Relaxed surfaces of Ca7Ni13 (Cmcm)

Miller indices refer to the conventional cell with roughly a = 35.2 Å, b = 7.1 Å, c = 5.0 Å. A slab's termination, or an adsorbate's site, needn't be the most stable one. Unless it was free, the lattice is the bulk crystal's, which may come from another functional.

A (100) slab (14 Ca and 26 Ni atoms, net moment 5.6 μB), relaxed in r2SCAN:
40
Lattice="5.0097 0 0 0 7.1506 0 0 0 30.6238" pbc="T T F"
Ca 1.252 1.168 7.505
Ca 3.757 5.982 7.505
Ni 0 3.575 8.044
Ni 2.505 3.575 8.044
Ni 3.757 1.762 9.051
Ni 1.252 5.388 9.051
Ni 0 0 10.137
Ni 2.505 0 10.137
Ca 1.252 2.639 10.344
Ca 3.757 4.512 10.344
Ni 3.757 1.778 11.547
Ni 1.252 5.373 11.547
Ca 1.252 0.869 12.782
Ni 0 3.575 12.818
Ni 2.505 3.575 12.818
Ca 3.757 6.282 12.782
Ni 3.757 1.782 14.051
Ni 1.252 5.369 14.051
Ni 0 0 15.312
Ni 2.505 0 15.312
Ca 1.252 2.669 15.312
Ca 3.757 4.482 15.312
Ni 3.757 1.782 16.573
Ni 1.252 5.369 16.573
Ca 1.252 0.869 17.842
Ni 0 3.575 17.805
Ni 2.505 3.575 17.805
Ca 3.757 6.282 17.842
Ni 3.757 1.778 19.077
Ni 1.252 5.373 19.077
Ca 1.252 2.639 20.28
Ca 3.757 4.512 20.28
Ni 0 0 20.487
Ni 2.505 0 20.487
Ni 3.757 1.762 21.573
Ni 1.252 5.388 21.573
Ni 0 3.575 22.58
Ni 2.505 3.575 22.58
Ca 1.252 1.168 23.119
Ca 3.757 5.982 23.119
